Relaxed structures from a DFT study of an O vacancy in amorphous In-Ga oxide (In:Ga = 1:5)

They can include metastable forms and reference structures, such as a clean host or a free molecule. Learned potentials proposed many of the starting structures, and made any amorphous part.

A periodic cell (Ga60In12O107, charge +2), relaxed in r2SCAN:
179
Lattice="12.9808 0 0 0 12.9808 0 0 0 12.9808" pbc="T T T"
O 6.185 9.797 0.065
O 12.878 11.877 0.073
Ga 0.758 7.447 0.562
O 10.246 8.385 0.608
O 8.471 0.746 0.683
O 2.183 3.759 0.716
O 4.598 2.077 0.769
O 2.587 7.358 0.771
O 12.394 4.224 0.911
O 9.057 10.945 0.948
O 0.602 1.731 0.987
Ga 4.014 3.818 1.009
Ga 6.011 6.227 1.034
O 7.714 3.728 1.105
Ga 12.762 0.15 1.39
Ga 5.011 0.31 1.649
Ga 7.696 2 1.747
In 10.876 2.818 1.71
In 10.716 6.589 1.681
O 5.289 7.793 1.696
O 1.512 10.309 1.725
Ga 9.52 12.527 1.732
O 11.013 0.643 1.776
Ga 5.967 9.73 1.899
O 7.609 6.13 1.957
O 12.772 7.038 2.018
Ga 9.537 9.478 2.018
Ga 0.783 3.452 2.112
O 4.771 5.107 2.091
O 5.97 11.672 2.227
Ga 3.538 8.014 2.264
O 4.111 9.798 2.508
O 10.253 4.757 2.589
O 3.431 12.879 2.585
O 7.633 9.326 2.728
O 6.371 1.185 2.837
Ga 2.823 11.072 2.835
Ga 8.219 4.557 2.907
O 10.815 10.635 2.911
O 8.973 2.556 3.041
O 0.425 12.595 2.997
O 9.891 7.89 3.163
O 12.234 2.713 3.347
O 2.096 2.771 3.382
In 12.864 10.439 3.429
O 8.683 12.392 3.417
O 0.702 4.945 3.477
In 7.746 7.454 3.625
Ga 6.894 12.413 3.604
O 6.528 3.908 3.737
Ga 0.76 6.915 3.719
O 2.558 7.446 3.738
Ga 2.996 1.241 3.84
Ga 5.178 5.186 3.9
O 1.793 10.507 4.249
O 12.704 8.406 4.279
In 12.478 0.8 4.42
In 11.493 4.492 4.369
O 8.445 5.63 4.395
O 5.818 6.824 4.441
O 4.404 2.086 4.707
Ga 6.21 2.39 4.667
Ga 2.025 4.251 4.717
Ga 10.953 8.039 4.716
Ga 9.325 1.961 4.778
In 10.068 11.505 4.82
O 10.521 0.661 5.003
O 3.705 5.077 5.014
O 12.176 11.575 5.214
O 2.782 12.96 5.2
O 6.096 12.269 5.272
O 11.052 6.318 5.415
O 7.674 1.531 5.451
O 10.097 9.421 5.519
O 9.862 3.577 5.574
O 1.177 6.002 5.649
O 7.992 7.757 5.932
O 3.924 10.406 5.922
Ga 4.366 12.247 5.947
In 2.993 7.061 5.955
Ga 2.101 10.274 6.008
O 2.177 3.074 6.163
Ga 6.27 7.076 6.233
O 0.346 1.124 6.257
O 12.321 3.949 6.286
In 9.047 5.739 6.312
O 8.701 11.344 6.433
Ga 4.005 2.73 6.55
O 5.929 2.996 6.535
O 1.585 8.641 6.649
Ga 8.548 9.419 6.592
O 4.748 7.875 6.807
Ga 1.977 0.449 6.892
Ga 6.967 11.743 6.941
Ga 0.008 5.55 7.022
Ga 12.596 11.624 6.985
O 6.959 5.639 7.144
O 3.975 0.907 7.221
O 6.735 9.861 7.207
O 1.458 11.622 7.166
Ga 7.528 1.93 7.329
Ga 0.583 2.731 7.342
Ga 10.633 3.376 7.312
Ga 4.859 9.674 7.422
O 9.412 1.935 7.659
O 12.126 9.941 7.716
O 5.093 11.647 7.718
Ga 0.184 8.458 7.855
O 4.085 3.94 8.043
Ga 5.943 4.376 8.015
O 10.111 5.054 8.021
O 7.035 0.286 8.083
O 2.695 6.579 8.134
O 12.207 6.852 8.058
O 11.459 12.483 8.117
O 0.911 4.406 8.253
O 9.263 9.146 8.315
O 1.69 1.557 8.422
O 11.922 2.494 8.386
O 7.123 3.104 8.734
Ga 2.605 4.841 8.729
Ga 4.607 0.088 8.777
Ga 10.338 0.803 8.807
O 3.516 9.489 8.784
In 10.494 10.734 8.828
Ga 2.763 7.902 9.372
Ga 10.886 6.116 9.462
O 9.233 12.341 9.479
O 3.008 12.415 9.5
O 0.967 8.506 9.566
O 5.795 5.255 9.745
Ga 8.3 8.437 9.652
O 6.605 7.889 9.89
Ga 7.443 12.948 9.933
Ga 1.754 0.678 10.038
O 9.017 6.71 10.134
Ga 11.963 2.873 10.203
Ga 3.117 10.706 10.177
O 5.501 0.454 10.29
O 10.535 1.756 10.405
Ga 7.129 2.955 10.536
O 0.066 0.541 10.621
O 11.535 4.724 10.571
O 2.85 4.836 10.557
Ga 7.211 6.116 10.624
O 11.389 7.552 10.71
O 11.637 10.522 10.659
Ga 12.661 8.913 10.836
Ga 4.608 4.509 10.914
O 7.944 1.41 11.015
O 3.509 7.544 11.037
O 4.69 10.351 11.01
O 7.324 11.555 11.132
O 5.398 2.9 11.222
O 7.916 4.44 11.245
O 8.999 9.103 11.214
O 1.69 10.745 11.271
O 0.396 3.188 11.362
Ga 12.116 12.201 11.394
O 2.752 1.479 11.474
In 5.413 8.425 11.581
Ga 4.615 1.319 11.845
Ga 9.924 7.607 11.914
In 9.162 10.995 11.905
Ga 9.54 1.304 11.988
Ga 12.643 4.748 12.126
Ga 2.768 6.177 12.111
Ga 5.795 11.322 12.097
O 10.422 12.636 12.067
O 0.868 6.159 12.177
O 6.496 6.721 12.277
Ga 1.555 2.387 12.547
O 4.312 5.161 12.637
O 0.185 8.918 12.61
O 10.058 2.913 12.782
Ga 8.909 4.377 12.766
O 9.945 5.895 12.794
O 4.975 12.755 12.852
Ga 1.138 10.497 12.96

A periodic cell (Ga60In12O107, charge +2), relaxed in HSE06:
179
Lattice="12.9808 0 0 0 12.9808 0 0 0 12.9808" pbc="T T T"
O 6.167 9.795 0.066
O 12.869 11.874 0.071
Ga 0.757 7.431 0.563
O 10.239 8.377 0.621
O 8.458 0.756 0.68
O 2.185 3.724 0.735
O 4.607 2.078 0.755
O 2.585 7.371 0.76
O 12.405 4.183 0.908
O 0.616 1.702 1
Ga 4.016 3.817 0.988
O 9.077 10.95 0.963
O 7.738 3.735 1.12
Ga 6.025 6.249 1.055
Ga 12.745 0.141 1.393
Ga 5.008 0.309 1.645
O 10.997 0.65 1.742
In 10.875 2.821 1.712
In 10.706 6.593 1.692
O 5.282 7.798 1.717
O 1.496 10.332 1.73
Ga 9.499 12.546 1.734
Ga 7.698 2.009 1.755
Ga 5.962 9.728 1.903
O 7.618 6.136 1.969
O 12.767 7.004 2.008
Ga 9.538 9.476 2.027
Ga 0.783 3.428 2.123
O 4.799 5.096 2.063
O 5.963 11.669 2.234
Ga 3.526 8.026 2.254
O 4.098 9.805 2.495
O 10.265 4.757 2.593
O 3.434 12.885 2.595
O 7.631 9.31 2.719
O 6.369 1.184 2.823
Ga 2.816 11.077 2.83
Ga 8.226 4.56 2.913
O 10.815 10.612 2.935
O 8.977 2.558 3.046
O 0.373 12.59 3.008
O 9.887 7.886 3.167
O 12.223 2.705 3.347
O 2.092 2.76 3.399
In 12.858 10.444 3.447
O 8.671 12.383 3.412
O 0.7 4.932 3.488
In 7.756 7.451 3.63
Ga 6.884 12.422 3.603
O 6.527 3.911 3.74
Ga 0.755 6.906 3.714
O 2.544 7.456 3.723
Ga 3.01 1.246 3.851
Ga 5.181 5.192 3.878
O 1.787 10.53 4.249
O 12.696 8.4 4.252
In 12.463 0.801 4.43
In 11.495 4.487 4.372
O 8.448 5.627 4.401
O 5.839 6.815 4.431
O 4.415 2.085 4.721
Ga 6.214 2.408 4.689
Ga 2.036 4.249 4.711
Ga 10.952 8.041 4.714
Ga 9.329 1.965 4.781
In 10.061 11.494 4.813
O 10.51 0.649 4.977
O 3.698 5.104 4.975
O 12.158 11.57 5.229
O 2.789 12.974 5.212
O 6.089 12.284 5.272
O 11.045 6.316 5.401
O 7.68 1.551 5.457
O 10.097 9.413 5.528
O 9.879 3.571 5.577
O 1.178 6.021 5.64
In 2.984 7.076 5.935
O 7.992 7.757 5.937
O 3.914 10.429 5.93
Ga 2.097 10.29 6.005
Ga 4.368 12.264 5.958
O 0.353 1.159 6.235
O 2.197 3.094 6.17
Ga 6.27 7.074 6.221
O 12.324 3.965 6.285
In 9.053 5.748 6.307
O 8.68 11.333 6.395
O 5.933 2.989 6.549
Ga 4.012 2.719 6.567
O 1.58 8.657 6.642
Ga 8.546 9.421 6.596
O 4.744 7.887 6.765
Ga 1.957 0.454 6.884
Ga 6.964 11.745 6.931
Ga 0.019 5.557 7.012
Ga 12.575 11.6 6.995
O 6.959 5.641 7.132
O 3.967 0.906 7.237
O 6.724 9.867 7.195
O 1.436 11.633 7.152
Ga 7.538 1.926 7.339
Ga 0.589 2.746 7.338
Ga 10.638 3.387 7.318
Ga 4.856 9.677 7.406
O 9.422 1.94 7.665
O 12.12 9.93 7.736
O 5.099 11.656 7.716
Ga 0.189 8.456 7.854
O 4.103 3.954 8.035
Ga 5.96 4.379 8.015
O 10.114 5.07 8.016
O 7.051 0.279 8.081
O 2.715 6.594 8.111
O 12.217 6.85 8.052
O 11.444 12.473 8.119
O 0.93 4.421 8.233
O 9.241 9.178 8.329
O 1.679 1.549 8.416
O 11.934 2.523 8.386
O 7.136 3.109 8.734
Ga 2.621 4.859 8.699
Ga 4.593 0.075 8.785
Ga 10.324 0.79 8.809
O 3.527 9.491 8.785
In 10.5 10.729 8.858
Ga 2.772 7.905 9.359
Ga 10.902 6.113 9.467
O 9.225 12.334 9.471
O 3.001 12.405 9.514
O 0.975 8.491 9.56
Ga 8.319 8.434 9.673
O 5.813 5.249 9.752
O 6.628 7.892 9.925
Ga 7.441 12.95 9.934
Ga 1.752 0.68 10.035
Ga 11.963 2.873 10.2
O 9.025 6.712 10.158
Ga 3.117 10.697 10.186
O 5.499 0.455 10.284
O 10.55 1.744 10.402
Ga 7.126 2.964 10.536
O 2.857 4.861 10.52
O 0.075 0.51 10.621
O 11.552 4.721 10.577
Ga 7.211 6.12 10.647
O 11.67 10.516 10.646
O 11.4 7.551 10.708
Ga 12.681 8.91 10.836
Ga 4.601 4.507 10.896
O 7.952 1.42 10.999
O 3.515 7.551 11.024
O 4.692 10.345 11.01
O 7.315 11.57 11.149
O 5.391 2.898 11.204
O 9.038 9.118 11.215
O 7.907 4.442 11.266
O 1.703 10.693 11.288
O 0.394 3.163 11.369
Ga 12.106 12.192 11.396
O 2.749 1.476 11.473
In 5.408 8.427 11.58
Ga 4.612 1.321 11.842
Ga 9.947 7.609 11.92
In 9.127 10.996 11.932
Ga 9.541 1.301 11.983
O 10.401 12.62 12.04
Ga 12.662 4.725 12.133
Ga 2.77 6.187 12.09
Ga 5.781 11.32 12.1
O 0.878 6.138 12.19
O 6.461 6.718 12.288
Ga 1.551 2.366 12.56
O 4.274 5.142 12.613
O 0.179 8.9 12.615
O 10.052 2.905 12.788
Ga 8.92 4.377 12.771
O 9.947 5.898 12.808
O 4.968 12.756 12.85
Ga 1.118 10.486 12.967

A periodic cell (Ga60In12O107, charge +2), relaxed in r2SCAN:
179
Lattice="12.9808 0 0 0 12.9808 0 0 0 12.9808" pbc="T T T"
Ga 1.119 10.488 0.027
O 6.297 9.794 0.103
O 12.941 11.934 0.087
O 8.547 0.731 0.649
Ga 0.737 7.448 0.595
O 10.256 8.365 0.629
O 2.192 3.828 0.708
O 4.529 2.084 0.789
O 2.568 7.341 0.803
O 12.409 4.233 0.938
O 0.693 1.748 1.035
Ga 5.983 6.185 1.011
O 9.105 10.942 0.954
O 7.713 3.702 1.069
Ga 4.018 3.833 1.065
Ga 12.81 0.181 1.426
O 5.278 7.785 1.612
Ga 5.003 0.31 1.676
Ga 7.716 1.967 1.694
In 10.893 2.834 1.723
In 10.719 6.56 1.684
Ga 9.578 12.517 1.74
O 11.054 0.664 1.82
O 1.485 10.283 1.777
Ga 5.994 9.7 1.925
O 7.558 6.077 1.984
Ga 9.556 9.468 2.031
Ga 0.821 3.49 2.126
O 4.711 5.158 2.145
O 12.767 7.024 2.059
Ga 3.555 7.975 2.272
O 5.925 11.619 2.292
O 4.124 9.749 2.531
O 3.376 12.827 2.536
O 10.256 4.739 2.61
O 6.422 1.126 2.713
O 7.665 9.284 2.739
Ga 2.843 11.02 2.842
Ga 8.168 4.5 2.901
O 10.836 10.634 2.931
O 8.935 2.563 3.048
O 0.434 12.62 3.049
O 9.909 7.856 3.175
O 12.277 2.722 3.362
O 2.245 2.851 3.366
O 8.695 12.391 3.411
O 0.74 4.946 3.512
In 12.896 10.448 3.491
In 7.786 7.404 3.636
Ga 6.903 12.417 3.593
O 6.407 3.866 3.719
Ga 0.773 6.928 3.745
O 2.559 7.468 3.749
Ga 2.912 1.208 3.765
Ga 5.183 5.257 3.941
O 12.72 8.417 4.318
O 1.864 10.493 4.311
In 11.505 4.492 4.381
O 8.397 5.529 4.41
In 12.418 0.806 4.453
O 5.839 6.896 4.459
O 4.588 1.402 4.614
Ga 2.086 4.294 4.738
Ga 10.968 8.024 4.723
Ga 9.276 2.011 4.792
Ga 6.063 2.473 4.81
In 10.041 11.51 4.836
O 10.45 0.684 5.021
O 3.694 5.185 5.032
O 2.581 0.052 5.187
O 12.152 11.601 5.233
O 6.217 12.277 5.324
O 11.053 6.305 5.426
O 10.109 9.426 5.489
O 7.618 1.781 5.585
O 9.902 3.573 5.62
O 1.18 6.05 5.677
Ga 4.418 12.678 5.659
O 8.094 7.67 5.941
In 2.993 7.11 5.978
Ga 2.21 10.382 6.08
O 2.22 3.071 6.17
O 3.974 10.865 6.201
O 0.264 1.189 6.293
O 12.358 3.968 6.297
In 9.025 5.703 6.326
Ga 6.285 7.212 6.257
O 5.489 3.234 6.43
Ga 8.584 9.387 6.56
O 8.797 11.343 6.561
O 1.666 8.722 6.691
O 4.717 8.003 6.776
O 6.73 9.752 6.798
Ga 1.847 0.394 6.87
Ga 3.832 2.654 6.973
Ga 0.005 5.579 7.027
Ga 12.533 11.531 7.006
Ga 7.009 11.667 6.974
O 6.878 5.694 7.148
O 1.376 11.616 7.232
O 4.107 0.759 7.258
Ga 10.706 3.387 7.346
Ga 7.726 1.869 7.439
Ga 0.606 2.763 7.352
Ga 4.913 9.772 7.47
O 9.539 1.922 7.746
O 12.082 9.867 7.723
Ga 0.246 8.466 7.878
Ga 5.856 4.418 7.983
O 10.133 5.056 8.04
O 7.126 0.28 8.085
O 12.234 6.871 8.076
O 2.768 6.577 8.189
O 11.471 12.434 8.167
O 0.927 4.435 8.265
O 9.209 9.141 8.319
O 5.579 11.355 8.289
O 1.828 1.574 8.364
O 12.001 2.527 8.427
O 4.022 3.844 8.401
O 7.051 3.103 8.624
O 3.541 9.499 8.848
Ga 4.687 12.854 8.812
Ga 10.396 0.745 8.895
Ga 2.556 4.895 8.879
In 10.467 10.691 8.863
Ga 2.818 7.912 9.423
Ga 10.907 6.134 9.48
O 3.04 12.359 9.526
O 1.001 8.484 9.595
O 9.261 12.309 9.572
Ga 8.295 8.443 9.69
O 5.808 5.248 9.755
O 6.597 7.911 9.917
Ga 7.427 12.921 9.947
Ga 1.831 0.687 10.014
O 9.03 6.724 10.15
Ga 12 2.899 10.23
O 5.521 0.509 10.287
Ga 3.106 10.667 10.257
O 10.613 1.743 10.443
Ga 7.127 2.955 10.463
O 0.137 0.522 10.562
O 11.562 4.739 10.592
Ga 7.229 6.111 10.619
O 2.835 4.85 10.697
O 11.409 7.564 10.723
O 11.678 10.529 10.664
O 8.003 1.436 10.938
Ga 4.624 4.512 10.941
Ga 12.697 8.926 10.861
O 3.546 7.528 11.09
O 7.965 4.417 11.173
O 9.054 9.136 11.209
O 4.598 10.322 11.226
O 7.32 11.56 11.173
O 5.451 2.925 11.269
O 1.634 10.689 11.295
O 0.419 3.192 11.4
Ga 12.183 12.207 11.388
O 2.788 1.504 11.458
In 5.445 8.414 11.662
Ga 4.652 1.335 11.849
Ga 9.94 7.618 11.924
In 9.187 11.036 11.905
Ga 9.571 1.302 11.988
O 10.493 12.646 12.087
Ga 12.665 4.76 12.153
O 0.862 6.182 12.2
Ga 2.785 6.181 12.185
Ga 5.817 11.309 12.166
O 6.573 6.709 12.286
Ga 1.612 2.409 12.565
Ga 8.911 4.364 12.731
O 4.393 5.181 12.687
O 0.15 8.92 12.66
O 10.082 2.92 12.789
O 9.936 5.89 12.795
O 5.043 12.79 12.875

A periodic cell (Ga60In12O107, charge +2), relaxed in HSE06:
179
Lattice="12.9808 0 0 0 12.9808 0 0 0 12.9808" pbc="T T T"
Ga 1.115 10.485 0.03
O 6.243 9.777 0.107
O 12.946 11.937 0.077
O 8.546 0.743 0.645
Ga 0.743 7.438 0.6
O 10.252 8.356 0.64
O 2.195 3.782 0.725
O 4.541 2.077 0.761
O 2.574 7.358 0.79
O 12.422 4.196 0.933
O 0.694 1.721 1.043
Ga 4.027 3.83 1.02
Ga 6.007 6.213 1.041
O 9.125 10.944 0.962
O 7.733 3.704 1.085
Ga 12.792 0.168 1.427
Ga 4.998 0.293 1.667
Ga 7.716 1.972 1.7
In 10.896 2.834 1.72
In 10.711 6.56 1.695
O 5.284 7.781 1.688
Ga 9.555 12.531 1.741
O 11.039 0.666 1.799
O 1.464 10.309 1.783
Ga 5.986 9.69 1.936
O 7.581 6.079 1.997
O 12.765 6.995 2.049
Ga 9.554 9.464 2.039
Ga 0.822 3.467 2.134
O 4.757 5.132 2.104
Ga 3.54 7.992 2.269
O 5.915 11.603 2.301
O 4.1 9.761 2.513
O 10.271 4.733 2.61
O 3.379 12.836 2.554
O 6.42 1.103 2.673
O 7.667 9.265 2.73
Ga 2.828 11.03 2.84
Ga 8.174 4.497 2.912
O 10.83 10.611 2.951
O 8.925 2.565 3.063
O 0.38 12.613 3.06
O 9.907 7.846 3.179
O 12.26 2.716 3.361
O 2.236 2.838 3.385
O 8.679 12.376 3.404
O 0.735 4.932 3.519
In 12.884 10.454 3.503
In 7.796 7.399 3.644
Ga 6.887 12.42 3.59
O 6.41 3.869 3.736
Ga 0.764 6.92 3.744
O 2.54 7.484 3.738
Ga 2.945 1.221 3.782
Ga 5.182 5.261 3.914
O 12.71 8.416 4.292
O 1.849 10.529 4.315
In 12.379 0.808 4.446
In 11.495 4.484 4.38
O 8.419 5.527 4.416
O 5.865 6.874 4.459
O 4.621 1.404 4.614
Ga 2.091 4.291 4.726
Ga 10.966 8.024 4.721
Ga 9.26 2.018 4.806
In 10.024 11.496 4.825
Ga 6.054 2.513 4.864
O 10.419 0.676 5.001
O 3.678 5.215 4.979
O 2.606 0.089 5.218
O 12.123 11.6 5.238
O 6.218 12.28 5.327
O 11.06 6.302 5.419
O 10.106 9.415 5.496
O 7.61 1.816 5.623
O 9.91 3.566 5.631
O 1.173 6.077 5.662
Ga 4.433 12.705 5.695
O 8.094 7.667 5.949
In 2.983 7.127 5.954
Ga 2.206 10.397 6.078
O 2.231 3.096 6.179
O 3.964 10.883 6.201
O 0.242 1.231 6.26
O 12.352 3.985 6.289
In 9.03 5.713 6.327
Ga 6.285 7.205 6.253
O 5.441 3.294 6.436
O 8.783 11.332 6.532
Ga 8.584 9.384 6.569
O 4.712 8.011 6.736
O 1.658 8.739 6.683
Ga 1.781 0.4 6.844
O 6.728 9.746 6.803
Ga 3.817 2.655 7.02
Ga 12.975 5.596 7
Ga 12.5 11.501 7.003
Ga 7.01 11.662 6.968
O 6.886 5.702 7.155
O 1.34 11.626 7.208
O 4.185 0.793 7.28
Ga 0.609 2.792 7.333
Ga 10.712 3.396 7.352
Ga 4.909 9.778 7.448
Ga 7.749 1.854 7.472
O 12.071 9.852 7.737
O 9.558 1.924 7.768
Ga 0.25 8.465 7.877
Ga 5.866 4.425 7.988
O 10.139 5.069 8.037
O 7.162 0.26 8.105
O 12.24 6.874 8.074
O 0.931 4.461 8.232
O 2.779 6.601 8.164
O 11.454 12.416 8.165
O 1.836 1.566 8.33
O 9.195 9.165 8.336
O 5.578 11.363 8.264
O 12.021 2.559 8.425
O 4.02 3.857 8.43
O 7.046 3.095 8.626
Ga 2.551 4.925 8.849
O 3.541 9.507 8.831
Ga 4.705 12.854 8.819
Ga 10.39 0.725 8.908
In 10.478 10.678 8.896
Ga 2.822 7.924 9.405
Ga 10.923 6.128 9.488
O 3.05 12.36 9.515
O 1.005 8.481 9.59
O 9.268 12.292 9.585
Ga 8.319 8.43 9.708
O 5.818 5.24 9.763
O 6.625 7.899 9.943
Ga 1.841 0.685 9.994
Ga 7.438 12.916 9.968
Ga 12.004 2.903 10.226
O 9.039 6.718 10.179
O 5.533 0.488 10.303
Ga 3.125 10.672 10.25
O 10.639 1.728 10.444
O 0.153 0.486 10.533
Ga 7.116 2.96 10.467
O 11.583 4.737 10.6
Ga 7.221 6.109 10.648
O 2.817 4.89 10.657
O 11.418 7.559 10.726
O 11.712 10.521 10.659
O 8.021 1.451 10.922
Ga 4.591 4.495 10.902
Ga 12.709 8.914 10.863
O 3.547 7.548 11.073
O 5.428 2.913 11.237
O 7.947 4.416 11.199
O 9.086 9.144 11.211
O 4.649 10.325 11.159
O 7.335 11.581 11.22
O 1.685 10.667 11.32
O 0.42 3.166 11.406
Ga 12.186 12.204 11.385
O 2.781 1.496 11.45
In 5.44 8.418 11.637
Ga 4.644 1.325 11.851
Ga 9.956 7.612 11.933
In 9.187 11.032 11.925
Ga 9.578 1.3 11.986
O 10.491 12.636 12.07
Ga 12.692 4.738 12.161
O 0.873 6.166 12.219
Ga 2.79 6.197 12.16
Ga 5.811 11.302 12.169
O 6.531 6.712 12.302
Ga 1.607 2.38 12.575
O 4.347 5.159 12.646
Ga 8.918 4.361 12.74
O 0.164 8.909 12.658
O 10.079 2.914 12.793
O 9.933 5.89 12.812
O 5.007 12.766 12.873

A periodic cell (Ga60In12O107, charge +2), relaxed in r2SCAN:
179
Lattice="12.9808 0 0 0 12.9808 0 0 0 12.9808" pbc="T T T"
Ga 1.093 10.53 -0.001
O 6.284 9.762 0.125
O 12.822 11.9 0.08
Ga 0.677 7.442 0.54
O 10.599 8.306 0.471
O 8.459 0.684 0.687
O 2.101 3.799 0.679
O 4.45 2.082 0.762
O 2.491 7.291 0.815
O 12.308 4.277 0.907
O 0.515 1.75 0.975
Ga 5.91 6.183 1.015
O 9.165 10.822 0.977
Ga 3.93 3.808 1.058
O 7.724 3.755 1.105
Ga 12.731 0.136 1.435
In 10.73 6.492 1.646
O 5.175 7.769 1.627
Ga 5.077 0.333 1.71
Ga 7.7 1.995 1.717
In 10.83 2.769 1.72
O 10.973 0.59 1.833
Ga 10.146 9.49 1.805
O 1.441 10.375 1.758
Ga 9.462 12.479 1.776
Ga 5.754 9.681 1.889
O 7.494 6.205 1.978
O 12.741 7.059 2.04
Ga 0.721 3.474 2.078
O 4.712 5.077 2.156
O 5.882 11.646 2.235
Ga 3.449 7.952 2.277
O 3.959 9.758 2.455
O 3.421 12.899 2.538
O 10.201 4.728 2.583
O 6.329 1.318 2.727
Ga 2.796 11.132 2.813
Ga 8.171 4.61 2.877
O 11.057 10.672 2.868
O 8.988 2.502 3.015
O 9.834 8.003 3.002
O 0.496 12.671 3.037
O 12.221 2.724 3.339
O 2.101 2.833 3.312
O 7.022 9.547 3.302
O 8.644 12.15 3.448
O 0.645 4.965 3.483
In 0.012 10.469 3.55
In 7.683 7.552 3.624
Ga 0.735 6.915 3.726
Ga 6.962 11.446 3.685
Ga 2.937 1.269 3.759
O 6.577 3.904 3.769
O 2.558 7.357 3.79
Ga 5.222 5.15 3.944
O 8.452 5.714 4.324
O 12.7 8.405 4.3
O 1.929 10.476 4.315
In 11.458 4.493 4.368
In 12.483 0.831 4.456
Ga 6.228 2.243 4.463
O 5.76 6.819 4.486
Ga 10.914 8.051 4.62
O 4.42 1.968 4.681
Ga 1.957 4.254 4.7
Ga 9.286 1.966 4.774
In 10.096 11.53 4.879
O 10.502 0.671 4.97
O 2.711 0.011 5.108
O 3.776 4.81 5.088
O 12.193 11.611 5.247
O 11.005 6.347 5.314
O 6.161 12.119 5.28
O 7.646 1.531 5.433
O 10.053 9.436 5.414
O 9.841 3.59 5.558
O 1.243 5.962 5.673
Ga 4.395 12.41 5.729
O 8.04 7.711 5.907
In 2.958 7.128 6.043
O 2.141 3.01 6.1
Ga 2.163 10.364 6.114
O 3.961 10.655 6.22
O 0.337 1.074 6.318
Ga 4.033 3.104 6.273
O 12.325 3.966 6.274
In 9.004 5.736 6.267
Ga 6.264 7.167 6.257
O 5.916 3.071 6.471
Ga 8.561 9.386 6.568
O 8.778 11.331 6.578
O 1.593 8.708 6.667
O 4.712 7.93 6.844
Ga 2.078 0.483 6.883
O 6.726 9.748 6.889
Ga 0.058 5.526 7.049
Ga 6.984 11.677 7.023
Ga 12.61 11.744 7.029
O 4.059 0.603 7.174
O 6.936 5.704 7.166
O 1.454 11.689 7.216
Ga 7.445 1.969 7.277
Ga 10.62 3.382 7.304
Ga 0.592 2.699 7.366
O 9.368 1.968 7.636
Ga 4.924 9.706 7.566
O 12.11 10.002 7.688
Ga 0.158 8.509 7.843
O 7.009 0.333 8.04
O 4.061 4.027 7.963
Ga 5.927 4.407 8.001
O 10.107 5.078 7.976
O 12.227 6.864 8.005
O 11.389 12.53 8.12
O 2.63 6.596 8.187
O 0.937 4.378 8.261
O 9.232 9.119 8.319
O 5.545 11.335 8.338
O 1.775 1.572 8.419
O 11.921 2.521 8.373
O 7.089 3.129 8.713
Ga 10.212 0.802 8.801
Ga 2.615 4.846 8.771
In 10.432 10.761 8.758
Ga 4.654 12.882 8.779
O 3.522 9.467 8.898
Ga 10.893 6.107 9.409
Ga 2.714 7.906 9.44
O 9.15 12.324 9.483
O 3.021 12.363 9.529
O 0.929 8.548 9.56
Ga 8.283 8.439 9.683
O 5.753 5.275 9.75
O 6.574 7.925 9.91
Ga 7.338 12.922 9.922
Ga 1.774 0.65 10.02
O 8.994 6.704 10.134
Ga 11.945 2.836 10.191
O 5.466 0.507 10.285
Ga 3.087 10.687 10.266
O 10.497 1.747 10.385
Ga 7.092 2.924 10.508
O 11.504 4.711 10.546
O 0.061 0.538 10.57
O 2.853 4.806 10.598
Ga 7.189 6.109 10.615
O 11.387 7.547 10.632
O 11.579 10.535 10.633
Ga 12.62 8.95 10.822
O 7.913 1.386 11.002
Ga 4.621 4.532 10.976
O 3.465 7.517 11.093
O 7.895 4.416 11.207
O 7.276 11.53 11.155
O 5.397 2.92 11.272
O 8.977 9.07 11.272
O 4.535 10.315 11.3
O 1.601 10.814 11.281
O 0.357 3.17 11.367
Ga 12.106 12.209 11.367
O 2.723 1.449 11.483
In 5.39 8.409 11.633
Ga 9.946 7.556 11.845
Ga 4.594 1.326 11.865
In 9.129 10.998 11.889
Ga 9.506 1.274 11.968
Ga 12.608 4.731 12.103
Ga 2.715 6.147 12.148
O 10.401 12.623 12.05
O 0.808 6.159 12.153
Ga 5.796 11.302 12.195
O 6.463 6.687 12.27
Ga 1.528 2.363 12.544
O 0.208 8.932 12.58
Ga 8.884 4.346 12.723
O 4.293 5.178 12.704
O 10.025 2.876 12.781
O 9.859 5.899 12.789
O 5.077 12.811 12.895
